Relaxed structures from a DFT study of one K atom on free-standing graphene with a six-atom hole (one ring) whose 6 rim atoms are replaced by O

They can include metastable forms and reference structures, such as a clean host or a free molecule. Learned potentials proposed many of the starting structures, and made any amorphous part.

A slab (C60KO6, net moment 0.7 μB), relaxed in r2SCAN+rVV10:
67
Lattice="14.7285 0 0 -7.3642 12.7552 0 0 0 14" pbc="T T F"
K -0.001 0 7.001
C 3.653 0.699 7
C 6.124 0.707 7
C 8.601 0.707 7
C 11.072 0.7 7
O 2.437 1.407 7
C 4.888 1.406 6.999
C 7.363 1.418 6.999
C 9.838 1.407 7
O 12.29 1.407 7
O -0.002 2.815 7.002
C 2.43 2.814 7
C 4.897 2.829 6.999
C 7.363 2.831 6.998
C 9.828 2.829 6.999
C 12.294 2.816 7
C -1.223 3.515 7.001
C 1.22 3.513 7.001
C 3.662 3.532 6.999
C 6.127 3.538 6.998
C 8.599 3.538 6.999
C 11.064 3.531 6.999
C -1.228 4.938 7.001
C 1.225 4.939 7.001
C 3.674 4.951 6.999
C 6.132 4.963 6.998
C 8.594 4.963 6.998
C 11.052 4.952 7
C -2.452 5.659 7
C -0.001 5.657 7.001
C 2.449 5.659 7
C 4.909 5.669 6.999
C 7.363 5.68 6.998
C 9.817 5.669 6.999
C -2.456 7.087 7.001
C -0.001 7.076 7.001
C 2.453 7.087 7.001
C 4.913 7.097 6.999
C 7.363 7.099 6.999
C 9.813 7.097 6.999
C -3.69 7.803 7
C -1.232 7.793 7.001
C 1.23 7.793 7.001
C 3.688 7.804 7
C 6.136 7.817 6.999
C 8.59 7.818 6.999
C -3.703 9.225 7.001
C -1.237 9.217 7.001
C 1.235 9.218 7.002
C 3.7 9.224 7.001
C 6.142 9.243 7
C 8.584 9.241 7
C -4.932 9.94 7.001
C -2.467 9.927 7.001
C -0.001 9.925 7.002
C 2.464 9.927 7.002
C 4.931 9.942 7.001
O 7.364 9.941 7
O -4.928 11.348 7.002
C -2.476 11.349 7.001
C -0.002 11.338 7.001
C 2.473 11.349 7.001
O 4.925 11.349 7.002
C -1.239 12.049 7.001
C 1.237 12.049 7.001
C -3.711 12.056 7.001
C 3.708 12.056 7.001

A slab (C60O6), relaxed in r2SCAN+rVV10:
66
Lattice="14.7285 0 0 -7.3642 12.7552 0 0 0 14" pbc="T T F"
C 11.054 0.679 0.042
O 2.414 1.387 0.047
C 9.81 1.376 0.049
O 12.251 1.387 0.04
O -0.032 2.799 0.032
C 2.399 2.777 0.04
C 12.266 2.777 0.039
C -1.243 3.481 0.033
C 1.18 3.481 0.031
C 3.626 3.505 0.043
C 11.039 3.505 0.045
C -1.261 4.907 0.028
C 1.198 4.907 0.023
C 3.642 4.924 0.034
C 11.023 4.924 0.044
C -2.481 5.631 0.034
C -0.032 5.63 0.02
C 2.418 5.631 0.023
C 4.88 5.642 0.041
C -0.032 7.046 0.018
C -2.484 7.062 0.033
C 2.421 7.062 0.019
C 4.883 7.073 0.036
C 9.782 7.073 0.05
C -3.722 7.78 0.042
C -1.265 7.766 0.025
C 1.202 7.766 0.017
C 3.659 7.78 0.025
C 6.103 7.797 0.043
C -3.739 9.199 0.043
C -1.272 9.194 0.03
C 1.208 9.194 0.022
C 3.675 9.199 0.027
C 6.121 9.224 0.042
C 8.544 9.224 0.05
C -4.965 9.928 0.048
C -2.498 9.902 0.039
C -0.032 9.902 0.029
C 2.435 9.902 0.026
C 4.902 9.928 0.035
O 7.333 9.905 0.048
O -4.95 11.318 0.048
C -2.509 11.328 0.046
C -0.032 11.31 0.04
C 2.446 11.328 0.035
O 4.886 11.318 0.037
C -3.754 12.026 0.05
C -1.273 12.023 0.048
C 1.209 12.023 0.042
C 3.691 12.026 0.038
C 3.611 0.679 0.051
C 6.092 0.682 0.055
C 8.573 0.681 0.051
C 4.855 1.376 0.055
C 7.332 1.395 0.057
C 4.866 2.802 0.053
C 7.332 2.802 0.061
C 9.799 2.802 0.053
C 6.093 3.51 0.057
C 8.572 3.51 0.059
C 6.099 4.939 0.053
C 8.566 4.939 0.058
C 9.785 5.642 0.052
C 7.332 5.658 0.056
C 7.332 7.074 0.052
C 8.562 7.797 0.052
